Relaxed crystal structures

Cu2CdSnTeS3 (Cm), relaxed in r2SCAN+rVV10:
{"group": "Cm", "cell": {"a": 8.089, "b": 8.071, "c": 6.865, "beta": 125.17}, "sites": [["Cu", "4b", 0, 0.2234, 0], ["Cd", "2a", 0.4907, 0, 0.4552], ["Sn", "2a", 0.9702, 0, 0.47], ["Te", "2a", 0.3806, 0, 0.7704], ["S", "2a", 0.8749, 0, 0.7501], ["S", "4b", 0.3456, 0.2606, 0.1976]]}
